Relaxed structures: MoS2 on BiTeI

In the stack, the two sheets are strained by up to about 3% to share a cell.

The stack (Bi7I7Mo13S26Te7), relaxed in r2SCAN+rVV10:
60
Lattice="11.4843 0 0 -5.7422 9.9457 0 0 0 24.4497" pbc="T T F"
Te 2.46 0.473 6.995
Te 9.844 1.895 6.996
Te 5.743 3.315 6.995
Te 1.64 4.737 6.995
Te -2.461 6.157 6.996
Te 4.922 7.578 6.996
Te 0.82 8.998 6.995
Bi 0.001 0 8.709
Bi 7.382 1.422 8.711
Bi 3.282 2.842 8.712
Bi -0.819 4.263 8.71
Bi 6.562 5.682 8.711
Bi 2.46 7.104 8.71
Bi -1.641 8.525 8.71
I 4.92 0.952 10.788
I 0.824 2.37 10.793
I 8.199 3.787 10.793
I 4.104 5.205 10.788
I 0.001 6.631 10.797
I -4.102 8.051 10.796
I 3.28 9.472 10.797
S 8.259 1.192 14.339
S -0.135 1.954 14.347
S 2.962 2.721 14.336
S 6.052 3.485 14.337
S -2.337 4.252 14.346
S 0.753 5.014 14.338
S 6.934 6.542 14.339
S -1.459 7.312 14.34
S 1.635 8.074 14.338
S 4.731 8.84 14.34
S -3.664 9.608 14.34
S 5.17 0.421 14.351
S 3.842 5.783 14.351
Mo 0.31 0.17 15.895
Mo 3.402 0.936 15.895
Mo 6.494 1.7 15.894
Mo 9.585 2.465 15.896
Mo 1.193 3.23 15.893
Mo 4.286 3.995 15.894
Mo 7.378 4.76 15.894
Mo -1.014 5.526 15.894
Mo 2.076 6.291 15.895
Mo 5.169 7.056 15.895
Mo -3.225 7.821 15.893
Mo -0.132 8.584 15.895
Mo 2.961 9.35 15.892
S 5.169 0.425 17.447
S 8.261 1.189 17.445
S -0.133 1.956 17.447
S 2.96 2.721 17.445
S 6.053 3.485 17.445
S -2.339 4.252 17.447
S 0.751 5.016 17.446
S 3.844 5.781 17.447
S 6.936 6.545 17.446
S -1.458 7.311 17.446
S 1.635 8.075 17.445
S 4.727 8.84 17.447
S -3.667 9.606 17.445
